Relaxed structures from a DFT study of the etch step (*O)SiF3 + HCl(g) → *OH + SiClF3(g) (HCl breaking the last Si-O back bond; once the site has reacted with 2 HF) on amorphous SiO2 with 4.1 OH per nm²

They can include metastable forms and reference structures, such as a clean host or a free molecule. Learned potentials proposed many of the starting structures, and made any amorphous part.

A slab (H14O59Si28), relaxed in r2SCAN+rVV10 with the first 34 atoms held:
101
Lattice="12.0481 0 0 -0.1842 12.0409 0 0 0 25" pbc="T T F"
H 6.495 8.504 6
H 1.397 2.37 6.221
H 5.891 4.253 6.189
H 11.44 11.547 6.235
O 0.269 11.591 6.618
O 0.771 2.226 6.933
O 8.161 3.645 7.092
H 10.633 4.226 7.212
Si 6.606 3.958 7.436
Si 6.571 8.685 7.449
Si 0.771 0.764 7.654
O 7.192 10.182 7.744
H 2.94 4.14 7.884
Si 9.444 3.98 8.027
O 5.941 2.668 8.148
O 7.549 7.546 8.092
O 5.076 8.57 8.086
O 2.237 0.405 8.21
O 6.488 5.182 8.481
O 9.145 0.083 8.704
O 11.695 0.874 8.784
O 9.067 5.368 8.81
O 3.884 10.753 8.875
O 9.703 2.679 8.951
Si 7.654 6.183 8.968
Si 7.948 10.878 9.001
Si 3.326 0.06 9.347
Si 10.2 1.178 9.301
Si 4.285 9.267 9.312
O 8.806 9.659 9.647
O 2.968 8.441 9.835
O 6.863 11.426 10.101
O 5.329 9.28 10.562
O 2.308 11.819 10.685
Si 2.984 4.287 9.341
O 2.889 5.873 9.536
O 4.454 1.175 9.651
Si 5.342 2.523 9.654
O 4.381 3.772 9.972
O 1.812 3.528 10.158
O 7.31 6.456 10.519
Si 2.886 7.04 10.621
O 6.502 2.599 10.785
O 10.289 1.057 10.906
Si 9.182 9.469 11.217
O 11.663 3.213 11.407
O 1.528 6.99 11.467
O 4.24 6.992 11.528
O 10.65 10.01 11.539
Si 1.208 3.287 11.646
O 8.982 3.164 11.746
O 9.052 7.93 11.708
Si 7.076 11.468 11.72
Si 10.395 2.357 11.885
Si 5.023 8.377 11.897
Si 7.56 2.418 11.991
Si 7.698 7.055 11.956
Si 1.975 0.255 12.143
O 7.913 0.844 12.092
O 8.115 10.299 12.092
O 1.848 1.89 12.232
H 10.753 6.765 12.271
O 11.297 5.985 12.435
O 0.343 11.673 12.448
O 6.457 7.962 12.531
O 1.467 4.596 12.608
Si 0.84 6.117 12.651
O 5.827 11.296 12.738
O 4.012 9.186 12.842
Si 11.294 10.598 12.905
O 7.992 5.915 13.047
O 2.785 11.6 13.22
O 10.695 1.903 13.394
O 7.022 2.804 13.47
O 11.882 9.295 13.66
Si 3.34 10.225 13.889
O 10.212 11.351 13.852
O 1.183 6.97 14.004
Si 5.901 11.306 14.398
Si 10.235 0.807 14.484
Si 0.875 8.468 14.58
H 7.436 9.645 14.565
Si 8.147 6.027 14.665
O 2.208 9.387 14.67
Si 7.298 1.936 14.841
O 6.17 0.782 14.944
O 8.718 1.167 14.891
O 8.567 7.59 14.899
O 4.503 10.672 14.912
H 5.914 5.987 14.963
O 7.172 10.487 14.952
O 9.247 5.043 15.307
O 6.712 5.632 15.362
O 11.233 0.988 15.745
H 8.915 4.231 15.715
H 9.123 7.81 15.65
H 6.774 3.809 15.938
O 0.205 8.313 16.049
O 7.267 2.983 16.075
H 11.203 0.348 16.457
H 0.37 7.491 16.514
